Computed properties of V7AlN2 (Fm-3m)

This crystal was built from Ti7GaN2 (Fm-3m; itself a constructed crystal) by replacing Ga by Al, then replacing Ti by V.

Method
Our DFT code relaxed the cell in r2SCAN, with our DFT code's soft PAW datasets, plane waves to 500 eV, Gaussian smearing of 0.1 eV. A copy was also relaxed with the hybrid HSE06 (our DFT code), PBEsol (our DFT code) and the machine-learned potential PET-MAD-S 1.6.

Computing times, on virtual CPUs of a shared AMD EPYC server
Method | k-points | One run
r2SCAN (our DFT code) | 7×7×7 | 28 s on 1 CPU
PBEsol (our DFT code) | 7×7×7 | 23 s on 1 CPU
revTPSS (VASP) | 7×7×7 | not given
HSE06 (our DFT code) | 7×7×7 | 49 s on 6 CPUs
PET-MAD-S 1.6 | n/a | 1.6 s on 1 CPU
One run is the wall time to compute the 10-atom cell from scratch, at fixed geometry with those k-points, plus any analysis of its bands, orbitals and charges, which differs between methods.

A machine-learned potential finds that this structure, once disturbed, distorts and gains at least 30 meV per atom.

Properties
Property | r2SCAN | HSE06 | PBEsol | PET-MAD-S 1.6
Formation energy (eV/atom) | −0.624 | −0.617 | −0.639 | −0.648
Volume per atom (Å³) | 11.99 | 11.74 | 11.79 | 12.02
Bulk modulus (GPa) | 232 | 246 | 235 | 208
Shear modulus (GPa) | 75 | 70 | 88 | 41
Debye temperature from elasticity (K) | 531 | 512 | 572 | 394
Highest TO phonon at Γ (cm⁻¹) | n/a | 739 | 730 | 739

It has no band gap in r2SCAN. It has none in HSE06 either.

Stability
At 0 K, PBEsol finds no imaginary vibration at the zone centre, though PET-MAD-S 1.6 finds it unstable, with imaginary vibration in a supercell of 80 atoms (down to 101i cm⁻¹).

Structure
Cubic, Fm-3m (No. 225), with a = 7.827 Å
N 8c (1/4, 1/4, 1/4)
V 4a (0, 0, 0), 24d (0, 1/4, 1/4)
Al 4b (0, 0, 1/2)